Relaxed structures: Fm-3m PrH2(111) on Pm-3m RuAl(100)

10 cells of PrH2(111) on 15 of RuAl(100), with [1-21] along [012]; the film is strained by +2.0% and −1.9% in the plane and +0.1% along its normal. The learned potential PET-MAD placed the film on the substrate, for up to three pairs of terminations. DFT then relaxed up to 6 Å on each side of the interface, with the rest of the substrate held and the rest of the film rigid, and the same atoms of each slab alone.

The interface (60 Al, 80 H, 40 Pr and 60 Ru atoms), relaxed in r2SCAN+rVV10:
240
Lattice="2.9786 5.9573 0 -17.8719 8.9359 0 0 0 38.4" pbc="T T F"
Al -1.488 1.49 7.574
Al -7.446 4.469 7.574
Al -4.467 4.469 7.574
Al -1.488 4.469 7.574
Al 1.49 4.469 7.574
Al -13.403 7.448 7.574
Al -10.424 7.448 7.574
Al -7.446 7.448 7.574
Al -4.467 7.448 7.574
Al -1.488 7.448 7.574
Al -16.382 10.427 7.574
Al -13.403 10.427 7.574
Al -10.424 10.427 7.574
Al -7.446 10.427 7.574
Al -13.403 13.405 7.574
Ru -2.978 2.977 8.84
Ru 0.001 2.977 8.84
Ru -8.935 5.956 8.84
Ru -5.957 5.956 8.84
Ru -2.978 5.956 8.84
Ru 0.001 5.956 8.84
Ru 2.979 5.956 8.84
Ru -14.893 8.934 8.84
Ru -11.914 8.934 8.84
Ru -8.935 8.934 8.84
Ru -5.957 8.934 8.84
Ru -2.978 8.934 8.84
Ru -14.893 11.913 8.84
Ru -11.914 11.913 8.84
Ru -8.935 11.913 8.84
Al -1.488 1.489 10.398
Al -7.445 4.468 10.398
Al -4.467 4.468 10.398
Al -1.488 4.468 10.398
Al 1.491 4.468 10.398
Al -13.403 7.446 10.398
Al -10.424 7.446 10.398
Al -7.445 7.446 10.398
Al -4.467 7.446 10.398
Al -1.488 7.446 10.398
Al -16.381 10.425 10.398
Al -13.403 10.425 10.398
Al -10.424 10.425 10.398
Al -7.445 10.425 10.398
Al -13.403 13.403 10.398
Ru 0 0 11.847
Ru -5.957 2.978 11.847
Ru -2.978 2.978 11.847
Ru 0 2.978 11.847
Ru -11.914 5.957 11.847
Ru -8.936 5.957 11.847
Ru -5.957 5.957 11.847
Ru -2.978 5.957 11.847
Ru 0 5.957 11.847
Ru -14.893 8.936 11.847
Ru -11.914 8.936 11.847
Ru -8.936 8.936 11.847
Ru -5.957 8.936 11.847
Ru -14.893 11.914 11.847
Ru -11.914 11.914 11.847
Al -7.465 4.453 13.281
Al -4.441 4.452 13.315
Al -7.474 7.45 13.297
Al -4.464 7.439 13.294
Al -1.457 7.438 13.325
Al -10.447 7.486 13.327
Al -10.421 10.449 13.331
Al -7.463 10.446 13.301
Al -1.505 1.484 13.351
Al -1.485 4.435 13.35
Al 1.494 4.447 13.357
Al -13.399 7.463 13.364
Al -16.383 10.425 13.352
Al -13.409 10.432 13.354
Al -13.405 13.401 13.37
Ru -5.999 5.898 14.728
Ru -5.994 8.931 14.727
Ru -2.997 2.964 14.846
Ru 0.003 5.889 14.846
Ru -11.888 5.959 14.835
Ru -8.977 6.008 14.765
Ru -2.956 5.989 14.782
Ru -8.921 8.992 14.82
Ru -0.019 0.033 14.86
Ru -0.019 2.928 14.895
Ru -14.891 8.948 14.864
Ru -2.966 8.923 14.869
Ru -11.875 8.998 14.854
Ru -14.911 11.901 14.869
Ru -11.893 11.899 14.871
Al -7.635 4.496 16.087
Al -4.651 7.337 16.092
Al -4.347 4.615 16.231
Al -7.365 7.471 16.206
Al -1.404 7.292 16.335
Al -13.303 7.432 16.273
Al -10.322 7.533 16.292
Al -7.343 10.46 16.342
Al -13.439 13.458 16.295
Al -1.66 1.459 16.411
Al 1.459 4.414 16.373
Al -1.632 4.46 16.394
Al -13.4 10.425 16.383
Al -16.3 10.394 16.472
Al -10.319 10.49 16.455
Ru -6.008 3.034 17.299
Ru -8.707 6.084 17.736
Ru -0.153 2.889 17.813
Ru -6.194 5.579 17.765
Ru 2.866 5.974 17.841
Ru -11.636 6.107 17.812
Ru -14.737 8.74 17.845
Ru -5.72 8.789 17.792
Ru -11.828 8.929 17.824
Ru -8.68 8.948 17.798
Ru -11.928 12.037 17.823
Ru -3.249 3.05 17.868
Ru -0.124 5.757 17.884
Ru -3.345 6.393 17.874
Ru -14.794 12.001 17.851
H -11.434 10.487 18.682
H 0.048 1.451 18.946
H -7.21 8.722 18.857
H -6.98 5.105 19.267
H -10.996 6.44 19.385
H -3.727 6.876 19.513
H -14.374 8.463 19.501
H -14.545 12.258 19.528
H -3.497 3.149 19.573
H -0.161 5.383 19.567
Pr -6.583 10.69 20.031
Pr -2.082 1.369 20.102
Pr -5.795 3.089 20.061
Pr 1.146 3.487 20.123
Pr -2.356 5.094 20.143
Pr -16.552 8.359 20.146
Pr -9.889 8.498 20.061
Pr -13.332 10.413 20.113
Pr -10.178 12.474 20.137
Pr -6.053 6.998 20.217
H -4.741 5.082 21.021
H -8.409 6.77 20.951
H -1.451 7.219 21.007
H -12.129 8.505 20.997
H -5.034 9.018 21.018
H -15.644 10.415 21.021
H -8.889 10.554 20.981
H -12.422 12.43 21.046
H -1.087 3.309 21.082
H 2.061 5.454 21.069
H -5.813 3.079 22.543
H -2.238 1.297 22.587
H 1.038 3.363 22.621
H -9.43 4.832 22.551
H -2.522 5.151 22.598
H -13.024 6.58 22.612
H -6.115 6.941 22.636
H -16.572 8.404 22.63
H -9.751 8.653 22.593
H -13.315 10.461 22.585
Pr -8.734 10.671 23.335
Pr -1.215 3.292 23.419
Pr -4.797 5.083 23.393
Pr 2.024 5.379 23.413
Pr -8.414 6.839 23.36
Pr -1.534 7.181 23.383
Pr -12.004 8.607 23.374
Pr -5.115 8.964 23.386
Pr -15.573 10.421 23.393
Pr -12.298 12.479 23.396
H 0.049 1.424 24.214
H -3.505 3.223 24.198
H -7.085 5.007 24.198
H -0.246 5.321 24.207
H -10.69 6.739 24.185
H -3.809 7.099 24.199
H -14.271 8.543 24.204
H -7.396 8.851 24.195
H -10.992 10.617 24.202
H -14.562 12.433 24.208
H -1.256 3.285 25.748
H -4.83 5.072 25.748
H 2.021 5.37 25.748
H -8.405 6.859 25.748
H -1.554 7.157 25.748
H -11.979 8.646 25.748
H -5.128 8.944 25.748
H -15.553 10.433 25.748
H -8.702 10.731 25.748
H -12.277 12.518 25.748
Pr 0.05 1.429 26.605
Pr -3.524 3.216 26.605
Pr -7.099 5.003 26.605
Pr -0.248 5.301 26.605
Pr -10.673 6.79 26.605
Pr -3.822 7.088 26.605
Pr -14.247 8.577 26.605
Pr -7.397 8.875 26.605
Pr -10.971 10.662 26.605
Pr -14.545 12.45 26.605
H -2.221 1.356 27.483
H -5.796 3.143 27.483
H 1.055 3.441 27.483
H -9.37 4.931 27.483
H -2.519 5.229 27.483
H -12.945 6.718 27.483
H -6.094 7.016 27.483
H -16.519 8.505 27.483
H -9.668 8.803 27.483
H -13.242 10.59 27.483
H 0.048 1.439 29.052
H -3.526 3.226 29.052
H -7.101 5.013 29.052
H -0.25 5.311 29.052
H -10.675 6.8 29.052
H -3.824 7.098 29.052
H -14.25 8.587 29.052
H -7.399 8.885 29.052
H -10.973 10.672 29.052
H -14.547 12.46 29.052
Pr -2.217 1.365 29.825
Pr -5.791 3.152 29.825
Pr 1.06 3.45 29.825
Pr -9.366 4.939 29.825
Pr -2.515 5.237 29.825
Pr -12.94 6.726 29.825
Pr -6.089 7.024 29.825
Pr -16.514 8.514 29.825
Pr -9.664 8.812 29.825
Pr -13.238 10.599 29.825
H -1.213 3.38 30.766
H -4.787 5.167 30.766
H 2.064 5.465 30.766
H -8.362 6.954 30.766
H -1.511 7.252 30.766
H -11.936 8.741 30.766
H -5.085 9.039 30.766
H -15.51 10.528 30.766
H -8.659 10.826 30.766
H -12.234 12.613 30.766

The strained slab of Fm-3m PrH2(111) alone (80 H and 40 Pr atoms), relaxed in r2SCAN+rVV10:
120
Lattice="2.9786 5.9573 0 -17.8719 8.9359 0 0 0 25.6" pbc="T T F"
H -0.048 1.348 7.162
H -3.623 3.136 7.162
H -7.197 4.923 7.162
H -0.346 5.221 7.162
H -10.772 6.71 7.162
H -3.921 7.008 7.162
H -14.346 8.497 7.162
H -7.495 8.795 7.162
H -11.07 10.582 7.162
H -14.644 12.369 7.162
Pr -2.321 1.271 8.108
Pr -5.895 3.058 8.108
Pr 0.956 3.356 8.108
Pr -9.47 4.845 8.108
Pr -2.619 5.143 8.108
Pr -13.044 6.632 8.108
Pr -6.193 6.93 8.108
Pr -16.618 8.42 8.108
Pr -9.767 8.717 8.108
Pr -13.342 10.505 8.108
H -1.314 3.285 8.801
H -4.888 5.072 8.801
H 1.963 5.37 8.801
H -8.463 6.859 8.801
H -1.612 7.157 8.801
H -12.037 8.646 8.801
H -5.186 8.944 8.801
H -15.611 10.434 8.801
H -8.761 10.731 8.801
H -12.335 12.519 8.801
H -2.312 1.287 10.404
H -5.886 3.074 10.404
H 0.964 3.372 10.404
H -9.461 4.861 10.404
H -2.61 5.159 10.404
H -13.035 6.649 10.404
H -6.184 6.946 10.404
H -16.61 8.436 10.404
H -9.759 8.733 10.404
H -13.333 10.521 10.404
Pr -1.304 3.301 11.223
Pr -4.879 5.088 11.223
Pr 1.972 5.386 11.223
Pr -8.453 6.876 11.223
Pr -1.602 7.173 11.223
Pr -12.028 8.663 11.223
Pr -5.177 8.961 11.223
Pr -15.602 10.45 11.223
Pr -8.751 10.748 11.223
Pr -12.325 12.535 11.223
H 0 1.442 12.051
H -3.574 3.229 12.051
H -7.149 5.017 12.051
H -0.298 5.314 12.051
H -10.723 6.804 12.051
H -3.872 7.102 12.051
H -14.297 8.591 12.051
H -7.447 8.889 12.051
H -11.021 10.676 12.051
H -14.595 12.463 12.051
H -1.302 3.304 13.588
H -4.877 5.091 13.588
H 1.974 5.389 13.588
H -8.451 6.878 13.588
H -1.6 7.176 13.588
H -12.025 8.665 13.588
H -5.174 8.963 13.588
H -15.6 10.452 13.588
H -8.749 10.75 13.588
H -12.323 12.537 13.588
Pr 0.004 1.447 14.444
Pr -3.571 3.235 14.444
Pr -7.145 5.022 14.444
Pr -0.294 5.32 14.444
Pr -10.719 6.809 14.444
Pr -3.869 7.107 14.444
Pr -14.294 8.596 14.444
Pr -7.443 8.894 14.444
Pr -11.017 10.681 14.444
Pr -14.592 12.469 14.444
H -2.268 1.375 15.322
H -5.842 3.162 15.322
H 1.009 3.46 15.322
H -9.416 4.95 15.322
H -2.566 5.247 15.322
H -12.991 6.737 15.322
H -6.14 7.035 15.322
H -16.565 8.524 15.322
H -9.714 8.822 15.322
H -13.289 10.609 15.322
H 0.002 1.458 16.892
H -3.573 3.245 16.892
H -7.147 5.032 16.892
H -0.296 5.33 16.892
H -10.722 6.819 16.892
H -3.871 7.117 16.892
H -14.296 8.606 16.892
H -7.445 8.904 16.892
H -11.019 10.691 16.892
H -14.594 12.479 16.892
Pr -2.263 1.384 17.665
Pr -5.838 3.171 17.665
Pr 1.013 3.469 17.665
Pr -9.412 4.958 17.665
Pr -2.561 5.256 17.665
Pr -12.986 6.745 17.665
Pr -6.135 7.043 17.665
Pr -16.561 8.533 17.665
Pr -9.71 8.83 17.665
Pr -13.284 10.618 17.665
H -1.259 3.398 18.606
H -4.834 5.186 18.606
H 2.017 5.484 18.606
H -8.408 6.973 18.606
H -1.557 7.271 18.606
H -11.982 8.76 18.606
H -5.131 9.058 18.606
H -15.557 10.547 18.606
H -8.706 10.845 18.606
H -12.28 12.632 18.606
